Relaxed crystal structures

Be2Ti2ON2 (R-3m), relaxed in r2SCAN+rVV10:
{"group": "R-3m", "cell": {"a": 2.853, "c": 24.231}, "sites": [["Ti", "6c", 0, 0, 0.1096], ["Be", "6c", 0, 0, 0.363], ["N", "6c", 0, 0, 0.2869], ["O", "3b", 0, 0, 0.5]]}

Be2NF (Pmmn), relaxed in r2SCAN+rVV10:
{"group": "Pmmn", "origin": 1, "cell": {"a": 2.788, "b": 2.927, "c": 7.402}, "sites": [["Be", "2a", 0, 0, 0.9772], ["Be", "2a", 0, 0, 0.2749], ["N", "2b", 0, 0.5, 0.8733], ["F", "2b", 0, 0.5, 0.3717]]}

NaBe2NF2 (P-3m1), relaxed in r2SCAN+rVV10:
{"group": "P-3m1", "cell": {"a": 2.845, "c": 7.346}, "sites": [["N", "1a", 0, 0, 0], ["Be", "2d", "1/3", "2/3", 0.1003], ["F", "2d", "1/3", "2/3", 0.3107], ["Na", "1b", 0, 0, 0.5]]}

Be2VN3 (P-3m1), relaxed in r2SCAN:
{"group": "P-3m1", "cell": {"a": 2.803, "c": 7.084}, "sites": [["N", "1a", 0, 0, 0], ["Be", "2d", "1/3", "2/3", 0.1058], ["N", "2d", "1/3", "2/3", 0.3472], ["V", "1b", 0, 0, 0.5]]}

NaBe4O2NF2 (R-3m), relaxed in r2SCAN+rVV10:
{"group": "R-3m", "cell": {"a": 2.771, "c": 35.139}, "sites": [["N", "3a", 0, 0, 0], ["Be", "6c", 0, 0, 0.3547], ["O", "6c", 0, 0, 0.4009], ["Be", "6c", 0, 0, 0.0819], ["F", "6c", 0, 0, 0.1262], ["Na", "3b", 0, 0, 0.5]]}

Be3ONF (R3m), relaxed in r2SCAN+rVV10:
{"group": "R3m", "cell": {"a": 2.721, "c": 20.233}, "sites": [["F", "3a", 0, 0, 0], ["Be", "3a", 0, 0, 0.0761], ["N", "3a", 0, 0, 0.7799], ["Be", "3a", 0, 0, 0.484], ["O", "3a", 0, 0, 0.5645], ["Be", "3a", 0, 0, 0.923]]}

Be8O2N3F3 (P-3m1), relaxed in r2SCAN+rVV10:
{"group": "P-3m1", "cell": {"a": 2.724, "c": 18.077}, "sites": [["N", "1a", 0, 0, 0], ["Be", "2d", "1/3", "2/3", 0.0415], ["F", "2d", "1/3", "2/3", 0.1269], ["Be", "2d", "1/3", "2/3", 0.2129], ["O", "2d", "1/3", "2/3", 0.7587], ["Be", "2d", "1/3", "2/3", 0.6688], ["N", "2d", "1/3", "2/3", 0.3732], ["Be", "2c", 0, 0, 0.4145], ["F", "1b", 0, 0, 0.5]]}
